Relaxed structures: Pm-3m BaNbO3(100) on P21/m MoTe2(001)

9 cells of BaNbO3(100) on 7 of MoTe2(001), with [010] along [130]; the film is strained by +4.3% and −1.1% in the plane and −0.7% along its normal. The learned potential PET-MAD placed the film on the substrate, for up to three pairs of terminations. DFT then relaxed up to 6 Å on each side of the interface, with the rest of the substrate held and the rest of the film rigid, and the same atoms of each slab alone.

The interface (27 Ba, 28 Mo, 27 Nb, 81 O and 56 Te atoms), relaxed in r2SCAN+rVV10:
219
Lattice="-10.4918 6.3308 0 -3.4973 -12.6615 0 0 0 38.4" pbc="T T F"
Te -9.613 -7.62 7.129
Te -6.115 -7.62 7.129
Te -2.618 -7.62 7.129
Te -9.613 -1.29 7.129
Te -6.115 -1.289 7.129
Te -2.618 -1.289 7.129
Te -9.613 5.041 7.129
Te -4.369 -10.764 7.699
Te -11.364 -4.433 7.699
Te -7.867 -4.433 7.699
Te -4.369 -4.433 7.699
Te -11.364 1.897 7.699
Te -7.867 1.897 7.699
Te -4.369 1.897 7.699
Mo -7.865 -8.285 9.079
Mo -4.368 -8.285 9.079
Mo -11.363 -1.955 9.079
Mo -7.865 -1.955 9.079
Mo -4.368 -1.955 9.079
Mo -0.871 -1.955 9.079
Mo -7.865 4.376 9.079
Mo -13.115 -5.998 9.279
Mo -9.618 -5.998 9.279
Mo -6.121 -5.998 9.279
Mo -2.623 -5.998 9.279
Mo -9.618 0.332 9.279
Mo -6.121 0.332 9.279
Mo -2.623 0.332 9.279
Te -6.119 -9.858 10.628
Te -13.114 -3.527 10.628
Te -9.616 -3.527 10.628
Te -6.119 -3.527 10.628
Te -2.622 -3.527 10.628
Te -9.616 2.803 10.628
Te -6.119 2.803 10.628
Te -11.366 -6.663 11.228
Te -7.869 -6.663 11.228
Te -4.372 -6.663 11.228
Te -11.366 -0.332 11.228
Te -7.869 -0.332 11.228
Te -4.372 -0.332 11.228
Te -0.874 -0.332 11.228
Te -4.364 -9.386 14.298
Te -7.874 -9.342 14.311
Te -11.38 -3.011 14.297
Te -7.837 -3 14.292
Te -4.363 -3.003 14.299
Te -0.942 -3.016 14.275
Te -7.819 3.309 14.297
Te -13.141 -6.238 14.769
Te -6.069 -6.236 14.82
Te -2.675 -6.225 14.806
Te -6.081 0.124 14.797
Te -9.611 -6.134 14.922
Te -9.596 0.207 14.934
Te -2.625 0.164 14.915
Mo -6.111 -8.716 16.243
Mo -9.605 -2.351 16.226
Mo -9.64 3.932 16.176
Mo -2.651 -8.687 16.258
Mo -9.584 -8.649 16.282
Mo -6.082 -2.341 16.252
Mo -2.663 -2.324 16.271
Mo -4.222 -11.003 16.433
Mo -11.578 -4.685 16.386
Mo -7.653 -4.675 16.38
Mo -4.372 -4.653 16.443
Mo -11.584 1.653 16.377
Mo -7.636 1.67 16.415
Mo -4.473 1.686 16.447
Te -11.435 -7.139 17.746
Te -7.796 -7.118 17.827
Te -4.357 -7.11 17.84
Te -11.383 -0.792 17.771
Te -7.817 -0.807 17.812
Te -0.859 -0.815 17.809
Te -4.393 -0.76 17.859
Te -9.623 -4.136 18.182
Te -9.617 2.223 18.168
Te -6.091 -10.386 18.31
Te -2.65 -3.968 18.399
Te -13.091 -3.93 18.441
Te -6.113 -3.946 18.387
Te -6.074 2.421 18.457
Ba -3.003 -1.821 21.228
Ba -12.356 -1.249 21.195
Ba -6.528 0.187 21.235
Ba -7.625 -8.864 21.269
Ba -11.16 -6.786 21.278
Ba -4.247 -11.082 21.373
Ba -5.259 -5.473 21.355
Ba -8.762 -3.261 21.382
O -4.763 -8.224 21.524
O -8.264 -6.101 21.521
O -2.404 -4.845 21.547
O -11.641 -3.998 21.536
O -5.891 -2.493 21.526
O -9.411 -0.482 21.533
O -3.583 0.872 21.517
Ba -10.006 2.34 21.506
O -7.199 3.097 21.538
O -10.553 5.143 21.538
O -5.924 -9.984 23.428
Nb -4.74 -8.229 23.413
O -9.408 -7.864 23.437
Nb -8.243 -6.109 23.401
O -12.9 -5.755 23.439
Nb -2.415 -4.71 23.414
O -7.059 -4.348 23.416
Nb -11.731 -3.997 23.406
O -4.16 -3.656 23.444
O -1.267 -2.947 23.433
Nb -5.895 -2.584 23.404
Nb -9.415 -0.49 23.416
Nb -3.602 0.923 23.403
O -5.34 1.988 23.433
Nb -7.075 3.043 23.403
Nb -10.574 5.157 23.42
O -2.998 -9.289 23.451
O -6.493 -7.166 23.46
O -3.594 -6.483 23.476
O -9.975 -5.049 23.509
O -10.57 -2.233 23.463
O -7.661 -1.542 23.483
O -4.743 -0.828 23.474
O -1.835 -0.122 23.471
O -11.142 0.58 23.52
O -8.241 1.274 23.453
O -8.842 4.094 23.531
Ba -4.166 -11.033 25.487
Ba -7.661 -8.921 25.475
O -4.755 -8.236 25.468
Ba -11.153 -6.81 25.474
O -8.227 -6.11 25.47
Ba -5.331 -5.407 25.482
O -2.426 -4.702 25.475
O -11.744 -3.996 25.473
Ba -8.82 -3.297 25.485
O -5.904 -2.597 25.468
Ba -2.997 -1.886 25.473
Ba -12.321 -1.186 25.471
O -9.398 -0.485 25.479
Ba -6.501 0.221 25.471
O -3.588 0.935 25.465
Ba -9.987 2.332 25.497
O -7.068 3.035 25.473
O -10.593 5.154 25.476
O -5.91 -9.979 27.505
O -2.999 -9.275 27.507
Nb -4.746 -8.219 27.505
O -9.408 -7.868 27.505
O -6.496 -7.165 27.507
O -3.579 -6.462 27.505
Nb -8.243 -6.109 27.505
O -12.905 -5.758 27.505
O -9.993 -5.054 27.507
Nb -2.415 -4.702 27.505
O -7.076 -4.351 27.505
Nb -11.741 -3.999 27.505
O -4.165 -3.648 27.507
O -1.248 -2.945 27.505
Nb -5.912 -2.592 27.505
O -10.573 -2.241 27.505
O -7.662 -1.537 27.507
O -4.745 -0.834 27.505
Nb -9.409 -0.482 27.505
O -1.833 -0.131 27.507
O -11.159 0.573 27.507
Nb -3.58 0.925 27.505
O -8.242 1.276 27.505
O -5.33 1.98 27.507
Nb -7.078 3.036 27.505
O -8.828 4.09 27.507
Nb -10.575 5.146 27.505
O -4.747 -8.22 29.547
O -8.244 -6.109 29.547
O -2.416 -4.702 29.547
O -11.741 -3.999 29.547
O -5.913 -2.592 29.547
O -9.41 -0.482 29.547
O -3.581 0.925 29.547
O -7.078 3.035 29.547
O -10.576 5.145 29.547
Ba -4.171 -11.034 29.61
Ba -7.668 -8.924 29.61
Ba -11.165 -6.814 29.61
Ba -5.336 -5.407 29.61
Ba -8.834 -3.297 29.61
Ba -3.005 -1.89 29.61
Ba -12.331 -1.187 29.61
Ba -6.502 0.22 29.61
Ba -9.999 2.331 29.61
O -5.911 -9.97 31.511
O -3.002 -9.272 31.546
Nb -4.756 -8.223 31.466
O -9.408 -7.86 31.511
O -6.5 -7.162 31.546
O -3.579 -6.453 31.511
Nb -8.254 -6.112 31.466
O -12.905 -5.75 31.511
O -9.997 -5.052 31.546
Nb -2.425 -4.706 31.466
O -7.077 -4.343 31.511
Nb -11.751 -4.002 31.466
O -4.168 -3.645 31.546
O -1.248 -2.936 31.511
Nb -5.922 -2.595 31.466
O -10.574 -2.233 31.511
O -7.665 -1.535 31.546
O -4.745 -0.826 31.511
Nb -9.419 -0.485 31.466
O -1.837 -0.128 31.546
O -11.163 0.576 31.546
Nb -3.591 0.922 31.466
O -8.242 1.284 31.511
O -5.334 1.982 31.546
Nb -7.088 3.032 31.466
O -8.831 4.093 31.546
Nb -10.585 5.142 31.466

The strained slab of Pm-3m BaNbO3(100) alone (27 Ba, 27 Nb and 81 O atoms), relaxed in r2SCAN+rVV10:
135
Lattice="-10.4918 6.3308 0 -3.4973 -12.6615 0 0 0 24" pbc="T T F"
Ba -4.157 -10.975 7.045
Ba -7.655 -8.866 7.045
O -4.743 -8.165 6.988
Ba -11.152 -6.755 7.045
O -8.241 -6.055 6.988
Ba -5.323 -5.349 7.045
O -2.411 -4.648 6.988
O -11.739 -3.944 6.988
Ba -8.82 -3.238 7.045
O -5.909 -2.537 6.988
Ba -2.992 -1.831 7.045
Ba -12.317 -1.128 7.045
O -9.408 -0.427 6.988
Ba -6.488 0.279 7.045
O -3.58 0.979 6.988
Ba -9.987 2.389 7.045
O -7.074 3.09 6.988
O -10.572 5.2 6.988
O -5.908 -9.922 8.929
Nb -4.742 -8.163 8.927
O -9.405 -7.812 8.93
O -3.576 -6.405 8.93
Nb -8.239 -6.052 8.927
O -12.902 -5.702 8.93
Nb -2.41 -4.646 8.927
O -7.074 -4.295 8.929
Nb -11.736 -3.942 8.927
O -1.245 -2.888 8.93
Nb -5.907 -2.535 8.927
O -10.571 -2.184 8.93
O -4.742 -0.778 8.93
Nb -9.405 -0.425 8.927
Nb -3.576 0.982 8.927
O -8.239 1.333 8.929
Nb -7.073 3.092 8.927
Nb -10.57 5.202 8.927
O -2.993 -9.218 8.954
O -6.49 -7.108 8.954
O -9.988 -4.997 8.954
O -4.159 -3.591 8.954
O -7.656 -1.48 8.953
O -1.828 -0.073 8.953
O -11.154 0.63 8.954
O -5.325 2.037 8.955
O -8.822 4.147 8.953
Ba -4.159 -10.977 11.023
Ba -7.656 -8.866 11.023
O -4.742 -8.163 10.961
Ba -11.153 -6.756 11.023
O -8.239 -6.052 10.961
Ba -5.324 -5.349 11.023
O -2.411 -4.646 10.961
O -11.737 -3.942 10.961
Ba -8.822 -3.239 11.023
O -5.908 -2.536 10.961
Ba -2.993 -1.832 11.023
Ba -12.319 -1.129 11.023
O -9.405 -0.425 10.961
Ba -6.49 0.278 11.023
O -3.576 0.982 10.961
Ba -9.988 2.388 11.023
O -7.074 3.092 10.961
O -10.571 5.202 10.961
O -5.906 -9.922 13.008
O -2.995 -9.219 13.011
Nb -4.742 -8.163 13.008
O -9.403 -7.812 13.008
O -6.492 -7.108 13.011
O -3.575 -6.405 13.008
Nb -8.239 -6.053 13.008
O -12.901 -5.702 13.008
O -9.989 -4.998 13.011
Nb -2.41 -4.646 13.008
O -7.072 -4.295 13.008
Nb -11.736 -3.942 13.008
O -4.16 -3.591 13.011
O -1.243 -2.888 13.008
Nb -5.908 -2.536 13.008
O -10.569 -2.185 13.008
O -7.658 -1.481 13.011
O -4.74 -0.778 13.008
Nb -9.405 -0.425 13.008
O -1.829 -0.074 13.011
O -11.155 0.629 13.011
Nb -3.576 0.982 13.008
O -8.238 1.332 13.008
O -5.326 2.036 13.011
Nb -7.073 3.092 13.008
O -8.823 4.146 13.011
Nb -10.571 5.202 13.008
Ba -4.166 -10.978 15.114
Ba -7.664 -8.868 15.114
O -4.743 -8.163 15.051
Ba -11.161 -6.758 15.114
O -8.24 -6.053 15.051
Ba -5.332 -5.351 15.114
O -2.411 -4.646 15.051
O -11.737 -3.943 15.051
Ba -8.829 -3.241 15.114
O -5.908 -2.536 15.051
Ba -3.001 -1.834 15.114
Ba -12.327 -1.13 15.114
O -9.406 -0.426 15.051
Ba -6.498 0.276 15.114
O -3.577 0.981 15.051
Ba -9.995 2.387 15.114
O -7.074 3.092 15.051
O -10.571 5.202 15.051
O -5.907 -9.914 17.015
O -2.998 -9.216 17.05
Nb -4.752 -8.166 16.97
O -9.404 -7.804 17.015
O -6.495 -7.106 17.05
O -3.575 -6.397 17.015
Nb -8.249 -6.056 16.97
O -12.901 -5.694 17.015
O -9.993 -4.995 17.05
Nb -2.421 -4.649 16.97
O -7.072 -4.287 17.015
Nb -11.747 -3.946 16.97
O -4.164 -3.589 17.05
O -1.244 -2.88 17.015
Nb -5.918 -2.539 16.97
O -10.57 -2.177 17.015
O -7.661 -1.478 17.05
O -4.741 -0.77 17.015
Nb -9.415 -0.429 16.97
O -1.832 -0.072 17.05
O -11.158 0.632 17.05
Nb -3.586 0.978 16.97
O -8.238 1.341 17.015
O -5.33 2.039 17.05
Nb -7.084 3.088 16.97
O -8.827 4.149 17.05
Nb -10.581 5.199 16.97

The interface (27 Ba, 28 Mo, 27 Nb, 81 O and 56 Te atoms), relaxed in r2SCAN+rVV10:
219
Lattice="-10.4918 6.3308 0 -3.4973 -12.6615 0 0 0 38.4" pbc="T T F"
Te -7.869 -9.033 7.131
Te -4.371 -9.033 7.131
Te -11.366 -2.703 7.131
Te -7.869 -2.703 7.131
Te -4.371 -2.703 7.131
Te -0.874 -2.703 7.131
Te -7.869 3.628 7.131
Te -13.115 -5.89 7.704
Te -9.618 -5.89 7.704
Te -6.12 -5.89 7.704
Te -2.623 -5.89 7.704
Te -9.618 0.441 7.704
Te -6.12 0.441 7.704
Te -2.623 0.441 7.704
Mo -9.616 -8.364 9.08
Mo -6.119 -8.364 9.08
Mo -2.622 -8.364 9.08
Mo -9.616 -2.034 9.08
Mo -6.119 -2.034 9.08
Mo -2.622 -2.034 9.08
Mo -9.616 4.297 9.08
Mo -4.374 -10.652 9.283
Mo -11.368 -4.321 9.283
Mo -7.871 -4.321 9.283
Mo -4.374 -4.321 9.283
Mo -11.368 2.01 9.283
Mo -7.871 2.01 9.283
Mo -4.374 2.01 9.283
Te -11.373 -6.798 10.63
Te -7.876 -6.798 10.63
Te -4.378 -6.798 10.63
Te -11.373 -0.468 10.63
Te -7.876 -0.468 10.63
Te -4.378 -0.468 10.63
Te -0.881 -0.468 10.63
Te -6.12 -9.989 11.233
Te -13.115 -3.659 11.233
Te -9.617 -3.659 11.233
Te -6.12 -3.659 11.233
Te -2.623 -3.659 11.233
Te -9.617 2.672 11.233
Te -6.12 2.672 11.233
Te -13.164 -6.319 14.292
Te -9.546 -6.334 14.286
Te -6.128 -6.341 14.3
Te -2.66 -6.336 14.282
Te -9.614 -0.007 14.301
Te -2.619 0.003 14.318
Te -6.135 0.051 14.288
Te -4.409 -9.447 14.796
Te -7.815 -3.098 14.796
Te -4.424 -3.082 14.809
Te -7.849 3.245 14.763
Te -7.864 -9.494 14.926
Te -11.389 -3.203 14.93
Te -0.88 -3.186 14.908
Mo -11.354 -6.933 16.18
Mo -11.407 -0.649 16.227
Mo -4.404 -0.611 16.239
Mo -7.818 -7.003 16.282
Mo -4.402 -6.982 16.253
Mo -0.895 -0.678 16.282
Mo -7.837 -0.643 16.255
Mo -5.994 -11.011 16.444
Mo -13.34 -4.668 16.412
Mo -6.12 -4.669 16.435
Mo -9.395 -4.649 16.372
Mo -2.831 -4.649 16.369
Mo -9.414 1.685 16.378
Mo -6.279 1.676 16.425
Te -9.547 4.134 17.747
Te -9.631 -8.516 17.811
Te -2.677 -8.526 17.816
Te -9.602 -2.206 17.761
Te -6.13 -2.215 17.836
Te -2.688 -2.208 17.817
Te -6.086 -8.569 17.864
Te -11.358 -5.22 18.165
Te -11.363 1.137 18.181
Te -4.401 1.067 18.297
Te -4.373 -5.364 18.382
Te -7.834 -5.342 18.397
Te -7.899 0.929 18.433
Te -4.405 -11.755 18.462
Ba -4.076 -9.456 21.233
Ba -7.597 -7.455 21.223
Ba -8.731 -1.697 21.202
Ba -5.329 -3.813 21.337
Ba -2.952 -0.42 21.265
Ba -9.921 3.843 21.273
Ba -1.821 -6.008 21.376
Ba -6.32 1.811 21.366
O -7.007 -10.141 21.516
O -10.525 -8.082 21.537
O -4.708 -6.771 21.524
O -13.881 -6.049 21.542
Ba -11.08 -5.277 21.511
O -8.21 -4.438 21.544
O -2.33 -3.171 21.521
O -11.659 -2.455 21.533
O -5.821 -1.048 21.52
O -9.447 1.052 21.533
Nb -3.514 -12.314 23.405
O -5.249 -11.259 23.43
Nb -6.987 -10.195 23.404
Nb -10.508 -8.097 23.419
Nb -4.695 -6.685 23.402
O -9.325 -6.326 23.438
O -6.432 -5.614 23.442
O -3.531 -4.924 23.417
Nb -8.175 -4.561 23.412
Nb -2.347 -3.163 23.402
Nb -11.666 -2.447 23.416
O -1.185 -1.408 23.441
Nb -5.848 -1.045 23.407
O -7.591 0.018 23.446
O -4.664 0.712 23.426
Nb -9.347 1.059 23.402
O -8.182 2.813 23.433
O -8.755 -9.15 23.471
O -5.845 -8.444 23.473
O -2.931 -7.728 23.476
O -12.238 -7.034 23.534
O -12.843 -4.214 23.45
O -9.941 -3.518 23.526
O -6.998 -2.791 23.464
O -4.097 -2.107 23.462
O -10.513 -0.707 23.467
O -11.106 2.11 23.507
O -3.523 -12.305 25.473
O -7.002 -10.205 25.464
Ba -4.088 -9.49 25.471
O -10.49 -8.097 25.476
Ba -7.592 -7.384 25.471
O -4.688 -6.673 25.466
Ba -1.768 -5.973 25.484
Ba -11.093 -5.272 25.497
O -8.164 -4.567 25.474
Ba -5.259 -3.863 25.48
O -2.364 -3.161 25.47
O -11.689 -2.453 25.479
Ba -8.759 -1.752 25.47
O -5.838 -1.037 25.466
Ba -2.929 -0.35 25.474
O -9.337 1.058 25.472
Ba -6.424 1.761 25.485
Ba -9.928 3.871 25.474
Nb -3.513 -12.305 27.503
O -5.263 -11.251 27.506
Nb -7.01 -10.195 27.503
O -8.76 -9.141 27.506
O -5.843 -8.438 27.504
Nb -10.508 -8.085 27.503
O -2.932 -7.734 27.506
O -12.257 -7.03 27.506
Nb -4.679 -6.678 27.503
O -9.34 -6.327 27.504
O -6.429 -5.623 27.506
O -3.512 -4.92 27.504
Nb -8.176 -4.568 27.503
O -12.838 -4.217 27.504
O -9.926 -3.513 27.506
Nb -2.347 -3.161 27.503
O -7.009 -2.81 27.504
Nb -11.673 -2.457 27.503
O -4.097 -2.106 27.506
O -1.18 -1.403 27.504
Nb -5.844 -1.051 27.503
O -10.506 -0.7 27.504
O -7.594 0.004 27.506
O -4.677 0.707 27.504
Nb -9.342 1.06 27.503
O -11.092 2.114 27.506
O -8.175 2.817 27.504
O -3.514 -12.306 29.546
O -7.011 -10.195 29.546
O -10.508 -8.085 29.546
O -4.679 -6.678 29.546
O -8.177 -4.568 29.546
O -2.348 -3.161 29.546
O -11.674 -2.458 29.546
O -5.845 -1.051 29.546
O -9.342 1.059 29.546
Ba -4.103 -9.493 29.609
Ba -7.6 -7.383 29.609
Ba -1.772 -5.976 29.609
Ba -11.098 -5.273 29.609
Ba -5.269 -3.866 29.609
Ba -8.766 -1.756 29.609
Ba -2.938 -0.349 29.609
Ba -6.435 1.761 29.609
Ba -9.932 3.872 29.609
Nb -3.523 -12.309 31.465
O -5.266 -11.248 31.545
Nb -7.021 -10.199 31.465
O -8.764 -9.138 31.545
O -5.843 -8.429 31.51
Nb -10.518 -8.088 31.465
O -2.935 -7.731 31.545
O -12.261 -7.028 31.545
Nb -4.689 -6.681 31.465
O -9.341 -6.319 31.51
O -6.432 -5.621 31.545
O -3.512 -4.912 31.51
Nb -8.186 -4.571 31.465
O -12.838 -4.209 31.51
O -9.93 -3.511 31.545
Nb -2.358 -3.164 31.465
O -7.009 -2.802 31.51
Nb -11.684 -2.461 31.465
O -4.101 -2.104 31.545
O -1.181 -1.395 31.51
Nb -5.855 -1.054 31.465
O -10.506 -0.692 31.51
O -7.598 0.006 31.545
O -4.678 0.715 31.51
Nb -9.352 1.056 31.465
O -11.095 2.117 31.545
O -8.175 2.825 31.51

The interface (27 Ba, 28 Mo, 27 Nb, 81 O and 56 Te atoms), relaxed in r2SCAN+rVV10:
219
Lattice="-10.4918 6.3308 0 -3.4973 -12.6615 0 0 0 38.4" pbc="T T F"
Te -9.613 -7.62 7.309
Te -6.115 -7.62 7.309
Te -2.618 -7.62 7.309
Te -9.613 -1.29 7.309
Te -6.115 -1.289 7.309
Te -2.618 -1.289 7.309
Te -9.613 5.041 7.309
Te -4.369 -10.764 7.88
Te -11.364 -4.433 7.88
Te -7.867 -4.433 7.88
Te -4.369 -4.433 7.88
Te -11.364 1.897 7.88
Te -7.867 1.897 7.88
Te -4.369 1.897 7.88
Mo -7.865 -8.285 9.26
Mo -4.368 -8.285 9.26
Mo -11.363 -1.955 9.26
Mo -7.865 -1.955 9.26
Mo -4.368 -1.955 9.26
Mo -0.871 -1.955 9.26
Mo -7.865 4.376 9.26
Mo -13.115 -5.998 9.46
Mo -9.618 -5.998 9.46
Mo -6.121 -5.998 9.46
Mo -2.623 -5.998 9.46
Mo -9.618 0.332 9.46
Mo -6.121 0.332 9.46
Mo -2.623 0.332 9.46
Te -6.119 -9.858 10.809
Te -13.114 -3.527 10.809
Te -9.616 -3.527 10.809
Te -6.119 -3.527 10.809
Te -2.622 -3.527 10.809
Te -9.616 2.803 10.809
Te -6.119 2.803 10.809
Te -11.366 -6.663 11.409
Te -7.869 -6.663 11.409
Te -4.372 -6.663 11.409
Te -11.366 -0.332 11.409
Te -7.869 -0.332 11.409
Te -4.372 -0.332 11.409
Te -0.874 -0.332 11.409
Te -4.332 -9.331 14.322
Te -0.937 -2.937 14.342
Te -11.27 -2.942 14.357
Te -4.409 -2.932 14.414
Te -7.84 3.279 14.436
Te -7.867 -9.347 14.501
Te -7.836 -2.931 14.474
Te -2.659 -6.158 14.838
Te -13.042 -6.198 14.863
Te -9.61 -6.207 14.977
Te -6.11 -6.218 14.973
Te -6.098 0.165 15.039
Te -2.636 0.243 15.056
Te -9.58 0.269 15.093
Mo -2.57 -8.644 16.246
Mo -2.668 -2.283 16.345
Mo -9.669 3.994 16.274
Mo -4.123 -10.959 16.44
Mo -5.993 -8.673 16.354
Mo -9.656 -8.639 16.411
Mo -6.076 -2.313 16.448
Mo -9.605 -2.25 16.38
Mo -11.6 1.732 16.447
Mo -7.865 -4.658 16.526
Mo -11.339 -4.601 16.491
Mo -4.38 -4.646 16.495
Mo -7.69 1.738 16.646
Mo -4.515 1.708 16.636
Te -7.839 -7.173 17.93
Te -4.253 -7.114 17.893
Te -11.464 -7.048 17.929
Te -11.444 -0.694 17.871
Te -0.828 -0.745 17.853
Te -4.33 -0.808 18.05
Te -7.812 -0.695 18.022
Te -5.959 -10.42 18.332
Te -9.76 2.36 18.335
Te -6.128 -4.113 18.432
Te -2.702 -3.952 18.449
Te -13.024 -3.893 18.425
Te -9.617 -3.949 18.414
Te -6.027 2.574 18.643
O -3.39 -11.834 21.146
Nb -8.475 -8.42 21.105
Nb -2.793 -7.25 21.122
Nb -12.108 -6.572 21.125
Nb -3.929 -1.567 21.149
Nb -5.118 -10.754 21.157
O -6.891 -9.624 21.225
O -3.971 -8.989 21.188
O -10.291 -7.596 21.157
O -7.404 -6.831 21.249
O -4.511 -6.129 21.19
O -1.596 -5.474 21.186
Nb -6.202 -5.028 21.211
O -11 -4.872 21.221
Nb -9.789 -3.036 21.206
O -2.159 -2.611 21.201
O -11.544 -2.015 21.172
O -8.711 -1.391 21.241
O -5.732 -0.609 21.203
O -2.805 0.185 21.195
Nb -7.474 0.426 21.205
Nb -10.933 2.583 21.159
O -9.735 4.341 21.189
O -8.004 -4.081 21.283
O -5.052 -3.329 21.264
O -9.21 1.458 21.255
O -6.46 2.022 21.406
Ba -3.319 -4.41 23.038
Ba -12.715 -3.748 23.009
Ba -1.021 -0.91 23.006
Ba -10.399 -0.234 23.044
Ba -4.548 1.234 23.018
Ba -8.018 3.296 23.029
O -5.111 -10.758 23.126
O -8.61 -8.608 23.091
Ba -5.658 -7.924 23.053
O -2.784 -7.245 23.092
O -12.128 -6.573 23.106
Ba -9.214 -5.824 23.08
Ba -6.856 -2.331 23.086
O -3.928 -1.583 23.13
O -10.945 2.607 23.123
O -6.236 -5.124 23.168
O -9.842 -3.069 23.155
O -7.547 0.323 23.151
Nb -5.121 -10.765 25.14
Nb -8.617 -8.651 25.13
Nb -2.786 -7.249 25.135
Nb -12.122 -6.554 25.138
Nb -3.944 -1.604 25.137
O -6.292 2.238 25.137
Nb -10.941 2.604 25.144
O -3.375 -11.822 25.158
O -6.874 -9.706 25.158
O -3.956 -9.003 25.162
O -10.362 -7.605 25.164
O -7.447 -6.896 25.168
O -4.529 -6.191 25.174
O -1.622 -5.491 25.162
Nb -6.276 -5.134 25.155
O -10.958 -4.801 25.175
O -8.034 -4.089 25.172
O -5.107 -3.369 25.179
Nb -9.797 -3.041 25.167
O -2.197 -2.668 25.163
O -11.542 -1.981 25.173
O -8.63 -1.286 25.2
O -5.707 -0.569 25.175
O -2.788 0.144 25.175
Nb -7.468 0.461 25.162
O -9.204 1.536 25.172
O -9.781 4.357 25.172
Ba -5.703 -7.952 27.149
Ba -9.2 -5.842 27.149
Ba -3.372 -4.435 27.149
Ba -12.698 -3.731 27.149
Ba -6.869 -2.325 27.149
Ba -1.04 -0.918 27.149
Ba -10.366 -0.214 27.149
Ba -4.537 1.193 27.149
Ba -8.035 3.303 27.149
O -5.119 -10.765 27.194
O -8.616 -8.655 27.194
O -2.788 -7.248 27.194
O -12.114 -6.545 27.194
O -6.285 -5.138 27.194
O -9.782 -3.028 27.194
O -3.953 -1.621 27.194
O -7.451 0.489 27.194
O -10.948 2.6 27.194
O -3.37 -11.819 29.218
Nb -5.118 -10.763 29.233
O -6.867 -9.709 29.218
O -3.953 -9.006 29.234
Nb -8.615 -8.653 29.233
O -10.364 -7.599 29.218
Nb -2.787 -7.246 29.233
O -7.45 -6.896 29.234
Nb -12.113 -6.542 29.233
O -4.536 -6.192 29.218
O -1.621 -5.489 29.234
Nb -6.284 -5.136 29.233
O -10.947 -4.785 29.234
O -8.033 -4.082 29.218
O -5.118 -3.379 29.234
Nb -9.781 -3.025 29.233
O -2.204 -2.675 29.218
O -11.53 -1.971 29.218
Nb -3.952 -1.618 29.233
O -8.616 -1.268 29.234
O -5.701 -0.565 29.218
O -2.787 0.138 29.234
Nb -7.45 0.492 29.233
O -9.199 1.546 29.218
O -6.284 2.249 29.234
Nb -10.947 2.602 29.233
O -9.781 4.359 29.234
Ba -5.697 -7.946 31.097
Ba -9.194 -5.836 31.097
Ba -3.365 -4.429 31.097
Ba -12.691 -3.726 31.097
Ba -6.863 -2.319 31.097
Ba -1.034 -0.912 31.097
Ba -10.36 -0.209 31.097
Ba -4.531 1.198 31.097
Ba -8.028 3.308 31.097
O -5.124 -10.769 31.218
O -8.621 -8.659 31.218
O -2.793 -7.252 31.218
O -12.119 -6.549 31.218
O -6.29 -5.142 31.218
O -9.787 -3.032 31.218
O -3.958 -1.625 31.218
O -7.456 0.485 31.218
O -10.953 2.596 31.218
